Relaxed structures: I4/mmm Ba2ZrS4(001) on R-3m NaLuS2(10-14)

5 cells of Ba2ZrS4(001) on 4 of NaLuS2(10-14), with [120] along [4-40-1]; the film is strained by +1.0% and −1.4% in the plane and +0.3% along its normal. The learned potential PET-MAD placed the film on the substrate, for up to three pairs of terminations. DFT then relaxed up to 6 Å on each side of the interface, with the rest of the substrate held and the rest of the film rigid, and the same atoms of each slab alone.

The interface (30 Ba, 28 Lu, 28 Na, 116 S and 15 Zr atoms), relaxed in r2SCAN+rVV10:
217
Lattice="7.7297 7.9165 0 -7.7297 7.9165 0 0 0 53.76" pbc="T T F"
S -5.793 6.633 6.646
S -1.929 6.633 6.646
S 1.936 6.633 6.646
S 5.801 6.633 6.646
Na -3.861 4.527 6.763
Na 0.004 4.527 6.763
Na 3.869 4.527 6.763
Na 0.004 12.443 6.763
S -1.93 2.329 6.874
S 1.935 2.329 6.874
S -1.93 10.246 6.874
S 1.935 10.246 6.874
Lu 0.002 0.44 6.974
Lu -3.863 8.357 6.974
Lu 0.002 8.357 6.974
Lu 3.867 8.357 6.974
S 0.001 0.579 9.543
Lu -1.932 2.466 9.546
Lu 1.933 2.466 9.546
Na -5.797 6.379 9.527
Na -1.933 6.379 9.527
Na 1.932 6.379 9.527
Na 5.797 6.378 9.527
S -3.864 8.496 9.543
S 0.001 8.496 9.543
S 3.866 8.496 9.543
Lu -1.932 10.383 9.546
Lu 1.933 10.383 9.546
S -3.864 4.301 9.643
S 0.001 4.301 9.643
S 3.865 4.301 9.643
S 0 12.217 9.643
S -1.932 2.478 12.241
S 1.932 2.478 12.241
S -1.932 10.394 12.241
S 1.932 10.394 12.241
Na 0 0.369 12.33
Lu -3.865 4.328 12.33
Lu 0 4.328 12.33
Lu 3.865 4.328 12.33
Na -3.865 8.286 12.33
Na 0 8.286 12.33
Na 3.865 8.286 12.33
Lu 0 12.244 12.33
S -5.797 6.177 12.418
S -1.932 6.177 12.418
S 1.932 6.177 12.418
S 5.797 6.177 12.418
S -3.865 4.365 15.006
S 0 4.365 15.006
S 3.865 4.365 15.006
S 0 12.281 15.006
Na -1.932 2.256 15.094
Na 1.932 2.256 15.094
Lu -5.797 6.214 15.094
Lu -1.932 6.214 15.094
Lu 1.932 6.214 15.094
Lu 5.797 6.214 15.094
Na -1.932 10.173 15.094
Na 1.932 10.173 15.094
S 0 0.148 15.182
S -3.865 8.064 15.182
S 0 8.064 15.182
S 3.865 8.064 15.182
S -5.797 6.252 17.77
S -1.932 6.252 17.77
S 1.932 6.252 17.77
S 5.797 6.252 17.77
Lu 0 0.185 17.859
S -1.932 2.034 17.947
S 1.932 2.034 17.947
Na -3.865 4.143 17.859
Na 0 4.143 17.859
Na 3.865 4.143 17.859
Lu -3.865 8.101 17.859
Lu 0 8.101 17.859
Lu 3.865 8.101 17.859
S -1.932 9.951 17.947
S 1.932 9.951 17.947
Na 0 12.06 17.859
S -0.08 0.226 20.54
S -3.869 8.102 20.512
S 0.076 8.137 20.518
S -0.029 11.847 20.459
Na 5.684 6.01 20.637
Na -5.821 6.08 20.582
S 3.857 8.17 20.564
Lu -1.933 9.908 20.587
Lu 1.98 10.028 20.611
Lu 1.886 2.02 20.667
Lu -1.955 2.132 20.687
S -3.857 4 20.733
Na -1.858 6.036 20.665
Na 1.971 5.962 20.726
S 0.014 3.894 20.82
S -3.878 11.712 20.779
Lu -0.034 12.023 22.923
S -1.697 9.942 23.2
Na -3.818 7.897 23.273
S 1.918 10.297 23.289
S 1.849 1.948 23.365
S -2.103 2.256 23.431
Lu -3.959 4.308 23.439
Na 7.38 7.829 23.431
Na 0.325 7.94 23.384
Na 3.817 7.878 23.424
S 1.728 13.87 23.387
S -1.815 5.926 23.518
Lu -3.773 11.582 23.455
S -2.039 13.503 23.522
Lu 0.019 3.978 23.56
S 2.091 5.606 23.628
S -3.344 10.55 26.11
S 0.064 3.816 26.218
S -4.256 4.984 26.161
S 1.704 8.516 26.232
S 6.405 7.368 26.262
Ba -1.395 6.748 26.535
Ba -6.126 8.854 26.5
Ba 0.325 11.708 26.522
Ba 3.148 5.595 26.621
Ba 4.876 10.1 26.648
S -3.739 7.826 28.544
S -0.68 9.386 28.594
S 0.952 14.155 28.624
Zr 6.34 7.039 28.724
Zr -2.973 10.236 28.676
S -2.107 12.57 28.695
Zr -4.486 5.427 28.753
S 0.882 6.231 28.815
S 4.002 7.813 28.835
Zr 1.671 8.611 28.751
S 2.419 10.985 28.836
S -0.603 1.506 28.904
S 2.446 3.105 28.875
Zr 0.138 3.853 28.874
S -2.166 4.662 28.886
Ba 3.229 5.459 31.014
Ba -1.409 7.042 31.014
Ba -6.047 8.626 31.014
Ba 4.775 10.209 31.014
Ba 0.137 11.792 31.014
S 0.137 3.875 31.352
S -4.5 5.458 31.352
S 6.321 7.042 31.352
S 1.683 8.625 31.352
S -2.955 10.208 31.352
S 3.229 5.458 34.089
S -1.409 7.041 34.089
S -6.047 8.624 34.089
S 4.775 10.208 34.089
S 0.137 11.791 34.089
Ba 0.137 3.875 34.426
Ba -4.501 5.458 34.426
Ba 6.321 7.041 34.426
Ba 1.683 8.625 34.426
Ba -2.955 10.208 34.426
S -0.638 1.501 36.673
S 2.459 3.083 36.671
S -2.179 4.666 36.671
Zr 3.227 5.459 36.673
S 0.908 6.251 36.673
Zr -1.411 7.043 36.673
S -3.729 7.834 36.673
S 4.005 7.832 36.671
Zr -6.049 8.626 36.673
S -0.633 9.416 36.671
Zr 4.773 10.209 36.673
S 2.454 11.001 36.673
Zr 0.135 11.792 36.673
S -2.183 12.584 36.673
S 0.913 14.166 36.671
Ba 0.137 3.876 38.919
Ba -4.501 5.459 38.919
Ba 6.321 7.042 38.919
Ba 1.683 8.626 38.919
Ba -2.955 10.209 38.919
S 3.229 5.458 39.258
S -1.409 7.042 39.258
S -6.046 8.625 39.258
S 4.775 10.208 39.258
S 0.137 11.792 39.258
S 0.137 3.874 41.994
S -4.501 5.458 41.994
S 6.321 7.041 41.994
S 1.683 8.624 41.994
S -2.955 10.208 41.994
Ba 3.229 5.458 42.331
Ba -1.409 7.041 42.331
Ba -6.046 8.625 42.331
Ba 4.775 10.208 42.331
Ba 0.137 11.791 42.331
S -0.634 1.497 44.576
S 2.454 3.079 44.568
Zr 0.137 3.875 44.61
S -2.183 4.662 44.568
Zr -4.501 5.459 44.61
S 0.912 6.247 44.576
Zr 6.32 7.042 44.61
S -3.726 7.83 44.576
S 4 7.829 44.568
Zr 1.683 8.625 44.61
S -0.637 9.412 44.568
Zr -2.955 10.208 44.61
S 2.458 10.996 44.576
S -2.18 12.58 44.576
S 0.908 14.162 44.568
Ba 3.232 5.458 46.717
Ba -1.406 7.041 46.717
Ba -6.044 8.625 46.717
Ba 4.778 10.208 46.717
Ba 0.14 11.791 46.717
S 0.139 3.87 47.15
S -4.499 5.453 47.15
S 6.322 7.036 47.15
S 1.685 8.62 47.15
S -2.953 10.203 47.15

The strained slab of I4/mmm Ba2ZrS4(001) alone (30 Ba, 60 S and 15 Zr atoms), relaxed in r2SCAN+rVV10:
105
Lattice="7.7297 7.9165 0 -7.7297 7.9165 0 0 0 34.56" pbc="T T F"
S 0.128 3.865 6.803
S -4.51 5.448 6.803
S 6.311 7.032 6.803
S 1.674 8.615 6.803
S -2.964 10.198 6.803
Ba 3.214 5.454 7.235
Ba -1.423 7.037 7.235
Ba -6.061 8.621 7.235
Ba 4.76 10.204 7.235
Ba 0.123 11.787 7.235
Zr 0.12 3.869 9.347
Zr -4.518 5.452 9.347
Zr 6.303 7.035 9.347
Zr 1.666 8.619 9.347
Zr -2.972 10.202 9.347
S -0.648 1.493 9.378
S 2.441 3.078 9.383
S -2.197 4.661 9.383
S 0.898 6.243 9.378
S -3.74 7.826 9.378
S 3.987 7.828 9.383
S -0.651 9.411 9.383
S 2.444 10.993 9.378
S -2.194 12.576 9.378
S 0.895 14.161 9.383
Ba 3.215 5.454 11.621
Ba -1.423 7.037 11.621
Ba -6.061 8.621 11.621
Ba 4.761 10.204 11.621
Ba 0.123 11.787 11.621
S 0.123 3.87 11.96
S -4.514 5.453 11.96
S 6.307 7.037 11.96
S 1.669 8.62 11.96
S -2.968 10.203 11.96
S 3.215 5.453 14.696
S -1.423 7.036 14.696
S -6.06 8.619 14.696
S 4.761 10.203 14.696
S 0.123 11.786 14.696
Ba 0.123 3.87 15.033
Ba -4.514 5.453 15.033
Ba 6.307 7.036 15.033
Ba 1.669 8.62 15.033
Ba -2.968 10.203 15.033
S -0.651 1.496 17.281
S 2.446 3.077 17.278
S -2.192 4.661 17.278
Zr 3.213 5.454 17.28
S 0.895 6.246 17.281
Zr -1.425 7.037 17.28
S -3.743 7.829 17.281
S 3.992 7.827 17.278
Zr -6.063 8.621 17.28
S -0.646 9.411 17.278
Zr 4.759 10.204 17.28
S 2.441 10.996 17.281
Zr 0.121 11.787 17.28
S -2.197 12.579 17.281
S 0.9 14.161 17.278
Ba 0.123 3.871 19.526
Ba -4.515 5.454 19.526
Ba 6.307 7.037 19.526
Ba 1.669 8.621 19.526
Ba -2.969 10.204 19.526
S 3.215 5.453 19.865
S -1.422 7.037 19.865
S -6.06 8.62 19.865
S 4.761 10.203 19.865
S 0.123 11.787 19.865
S 0.123 3.869 22.601
S -4.514 5.453 22.601
S 6.307 7.036 22.601
S 1.669 8.619 22.601
S -2.969 10.203 22.601
Ba 3.215 5.453 22.938
Ba -1.423 7.036 22.938
Ba -6.06 8.62 22.938
Ba 4.761 10.203 22.938
Ba 0.123 11.786 22.938
S -0.648 1.492 25.183
S 2.441 3.074 25.175
Zr 0.123 3.87 25.217
S -2.197 4.657 25.175
Zr -4.515 5.453 25.217
S 0.898 6.241 25.183
Zr 6.307 7.037 25.217
S -3.739 7.825 25.183
S 3.987 7.824 25.175
Zr 1.669 8.62 25.217
S -0.651 9.407 25.175
Zr -2.969 10.203 25.217
S 2.444 10.991 25.183
S -2.194 12.575 25.183
S 0.895 14.157 25.175
Ba 3.218 5.453 27.324
Ba -1.42 7.036 27.324
Ba -6.058 8.619 27.324
Ba 4.764 10.203 27.324
Ba 0.126 11.786 27.324
S 0.125 3.865 27.757
S -4.513 5.448 27.757
S 6.309 7.031 27.757
S 1.671 8.615 27.757
S -2.967 10.198 27.757
